Relaxed surfaces of TiTa6Mo5 (Cmmm)

Miller indices refer to the conventional cell with roughly a = 4.6 Å, b = 13.7 Å, c = 6.5 Å. A slab's termination, or an adsorbate's site, needn't be the most stable one. Unless it was free, the lattice is the bulk crystal's, which may come from another functional.

A (010) slab (10 Mo, 12 Ta and 2 Ti atoms), relaxed in RPBE with the first 12 atoms held:
24
Lattice="4.5937 0 0 0 6.5069 0 0 0 26.4595" pbc="T T F"
Mo 0 0 6.3
Ta 2.297 1.619 6.334
Mo 0 3.253 6.264
Ta 2.297 4.888 6.334
Ta 0 1.647 8.512
Mo 2.297 3.253 8.525
Ta 0 4.86 8.512
Mo 2.297 0 8.577
Ti 0 0 10.848
Ta 2.297 1.66 10.848
Mo 0 3.253 10.848
Ta 2.297 4.847 10.848
Mo 2.297 0 13.092
Mo 2.297 3.253 13.136
Ta 0 1.638 13.165
Ta 0 4.869 13.165
Ta 2.297 1.627 15.421
Mo 0 3.253 15.435
Ta 2.297 4.88 15.421
Mo 0 0 15.474
Ta 0 1.704 17.634
Mo 2.297 3.253 17.644
Ta 0 4.803 17.634
Ti 2.297 0 17.813

A (010) slab with H added as an adsorbate (1 H, 20 Mo, 24 Ta and 4 Ti atoms), relaxed in RPBE with the first 24 atoms held:
49
Lattice="4.5937 6.5069 0 -4.5937 6.5069 0 0 0 26.4595" pbc="T T F"
Mo 0 0 6.3
Mo 0 3.253 6.264
Ta -2.297 4.888 6.334
Ta 2.297 4.888 6.334
Mo 0 6.507 6.3
Ta -2.297 8.126 6.334
Ta 2.297 8.126 6.334
Mo 0 9.76 6.264
Ta 0 1.647 8.512
Mo -2.297 3.253 8.525
Mo 2.297 3.253 8.525
Ta 0 4.86 8.512
Ta 0 8.154 8.512
Ta 0 11.367 8.512
Mo -2.297 6.507 8.577
Mo 2.297 6.507 8.577
Ti 0 0 10.848
Mo 0 3.253 10.848
Ta -2.297 4.847 10.848
Ta 2.297 4.847 10.848
Ti 0 6.507 10.848
Ta -2.297 8.167 10.848
Ta 2.297 8.167 10.848
Mo 0 9.76 10.848
Mo -2.296 3.255 13.138
Mo -2.295 6.507 13.093
Mo 2.3 6.507 13.09
Mo -2.296 9.759 13.138
Ta 0.001 1.637 13.162
Ta 0.002 4.87 13.164
Ta 0.002 8.144 13.164
Ta 0.001 11.377 13.162
Mo 0.001 3.24 15.434
Ta -2.29 4.881 15.42
Ta 2.293 4.873 15.422
Ta -2.29 8.133 15.42
Ta 2.293 8.14 15.422
Mo 0.001 9.774 15.434
Mo 0.004 6.507 15.47
Mo 4.591 6.507 15.484
Mo -2.283 3.264 17.644
Ta 0.007 4.749 17.629
Ta 0.007 8.265 17.629
Mo -2.283 9.75 17.644
Ta -0.018 1.646 17.663
Ta -0.018 11.368 17.663
Ti -2.246 6.507 17.782
Ti 2.217 6.507 17.781
H -3.991 6.507 18.739

A (010) slab with H added as an adsorbate (1 H, 20 Mo, 24 Ta and 4 Ti atoms), relaxed in RPBE with the first 24 atoms held:
49
Lattice="4.5937 6.5069 0 -4.5937 6.5069 0 0 0 26.4595" pbc="T T F"
Mo 0 0 6.3
Mo 0 3.253 6.264
Ta -2.297 4.888 6.334
Ta 2.297 4.888 6.334
Mo 0 6.507 6.3
Ta -2.297 8.126 6.334
Ta 2.297 8.126 6.334
Mo 0 9.76 6.264
Ta 0 1.647 8.512
Mo -2.297 3.253 8.525
Mo 2.297 3.253 8.525
Ta 0 4.86 8.512
Ta 0 8.154 8.512
Ta 0 11.367 8.512
Mo -2.297 6.507 8.577
Mo 2.297 6.507 8.577
Ti 0 0 10.848
Mo 0 3.253 10.848
Ta -2.297 4.847 10.848
Ta 2.297 4.847 10.848
Ti 0 6.507 10.848
Ta -2.297 8.167 10.848
Ta 2.297 8.167 10.848
Mo 0 9.76 10.848
Mo -2.298 3.256 13.133
Mo 2.296 3.252 13.139
Mo -2.297 6.51 13.091
Mo 2.295 6.506 13.089
Ta -0.002 1.637 13.163
Ta -0.003 4.868 13.164
Ta 0 8.145 13.16
Ta 0.001 11.379 13.161
Mo -0.002 3.248 15.436
Ta -2.298 4.883 15.429
Ta 2.297 4.879 15.41
Ta -2.29 8.133 15.427
Ta 2.292 8.133 15.42
Mo -0.001 9.765 15.436
Mo 0.002 6.501 15.474
Mo 4.586 6.509 15.47
Ta -0.019 1.688 17.625
Mo -2.302 3.264 17.647
Ta -0.013 4.784 17.623
Ta 0.047 8.202 17.624
Ta -0.014 11.321 17.619
Mo -2.276 9.733 17.682
Ti -2.287 6.532 17.827
Ti 2.286 6.457 17.811
H -2.962 8.238 18.782

A (010) slab with H added as an adsorbate (1 H, 20 Mo, 24 Ta and 4 Ti atoms), relaxed in RPBE with the first 24 atoms held:
49
Lattice="4.5937 6.5069 0 -4.5937 6.5069 0 0 0 26.4595" pbc="T T F"
Ti -2.297 6.507 6.125
Ti 2.297 6.507 6.125
Ta 0 1.704 6.308
Mo -2.297 3.253 6.297
Mo 2.297 3.253 6.297
Ta 0 4.803 6.308
Ta 0 8.211 6.308
Ta 0 11.31 6.308
Mo 0 0 8.468
Mo 0 3.253 8.507
Ta -2.297 4.881 8.521
Ta 2.297 4.881 8.521
Mo 0 6.507 8.468
Ta -2.297 8.133 8.521
Ta 2.297 8.133 8.521
Mo 0 9.76 8.507
Ta 0 1.642 10.777
Mo -2.297 3.253 10.807
Mo 2.297 3.253 10.807
Ta 0 4.865 10.777
Mo -2.297 6.507 10.848
Mo 2.297 6.507 10.848
Ta 0 8.149 10.777
Ta 0 11.372 10.777
Ti -0.001 0.004 13.091
Mo -0.001 3.253 13.111
Ta -2.298 4.844 13.085
Ta 2.297 4.845 13.084
Ti -0.001 6.503 13.091
Ta -2.296 8.169 13.084
Ta 2.295 8.17 13.085
Mo 0.003 9.76 13.106
Ta 0 1.649 15.435
Ta 0 4.858 15.435
Mo -2.302 6.505 15.361
Mo 2.292 6.508 15.361
Ta -0.006 8.148 15.434
Mo -2.291 9.76 15.42
Mo 2.288 9.76 15.434
Ta -0.006 11.373 15.434
Mo 0.004 0.007 17.632
Ta -2.319 4.877 17.634
Ta 2.294 4.907 17.62
Mo 0.004 6.5 17.632
Ta -2.3 8.107 17.62
Ta 2.275 8.137 17.634
Mo 0.023 3.253 17.664
Mo -0.062 9.76 17.671
H -1.599 3.253 18.729
